Relaxed structures: P63/mmc Ti3Al(0001) on P63/mmc Zr(0001)

1 cell of Ti3Al(0001) on 3 of Zr(0001), with [2-1-10] along [1-100]; the film is strained by −2.4% and −2.4% in the plane and +1.2% along its normal. The learned potential PET-MAD placed the film on the substrate, for up to three pairs of terminations. DFT then relaxed up to 6 Å on each side of the interface, with the rest of the substrate held and the rest of the film rigid, and the same atoms of each slab alone.

The interface (5 Al, 15 Ti and 15 Zr atoms), relaxed in r2SCAN+rVV10:
35
Lattice="0 5.6055 0 -4.8545 -2.8027 0 0 0 35.84" pbc="T T F"
Zr -3.248 -1.869 6.907
Zr -1.63 0.934 6.907
Zr -0.012 3.737 6.907
Zr -4.854 -0.936 9.333
Zr -3.236 1.866 9.333
Zr -1.617 4.669 9.333
Zr -3.236 -1.868 11.941
Zr -1.618 0.934 11.941
Zr 0 3.737 11.941
Zr -4.849 -0.924 14.506
Zr -1.63 -0.927 14.506
Zr -3.241 1.872 14.508
Zr -3.225 -1.844 17.015
Zr -4.841 0.942 17.008
Zr -1.616 0.94 17.008
Al -3.233 0.049 19.47
Ti -0.784 1.513 19.642
Ti -0.861 4.252 19.639
Ti -3.199 2.81 19.654
Ti -4.019 -1.319 21.884
Ti -1.646 0.054 21.881
Ti -4.023 1.424 21.883
Al -1.612 2.857 21.928
Al -3.23 0.053 24.241
Ti -0.822 1.482 24.242
Ti -3.197 2.86 24.242
Ti -0.814 4.231 24.241
Ti -4.026 -1.33 26.603
Ti -1.629 0.051 26.604
Ti -4.023 1.436 26.603
Al -1.61 2.856 26.552
Ti -0.851 1.526 28.867
Ti -3.151 2.855 28.86
Ti -0.852 4.183 28.865
Al -3.235 0.051 28.966

The strained slab of P63/mmc Ti3Al(0001) alone (5 Al and 15 Ti atoms), relaxed in r2SCAN+rVV10:
20
Lattice="0 5.6055 0 -4.8545 -2.8027 0 0 0 23.04" pbc="T T F"
Al -3.218 0.072 6.796
Ti -0.811 1.509 6.911
Ti -3.178 2.875 6.915
Ti -0.813 4.237 6.896
Ti -4.011 -1.303 9.159
Ti -1.627 0.074 9.155
Ti -4.008 1.45 9.156
Al -1.597 2.877 9.197
Al -3.217 0.071 11.519
Ti -0.809 1.5 11.52
Ti -3.184 2.879 11.521
Ti -0.801 4.249 11.519
Al -1.597 2.874 13.83
Ti -4.013 -1.312 13.881
Ti -1.616 0.069 13.881
Ti -4.01 1.454 13.881
Ti -0.837 1.544 16.145
Ti -3.138 2.873 16.139
Ti -0.839 4.201 16.143
Al -3.222 0.069 16.244
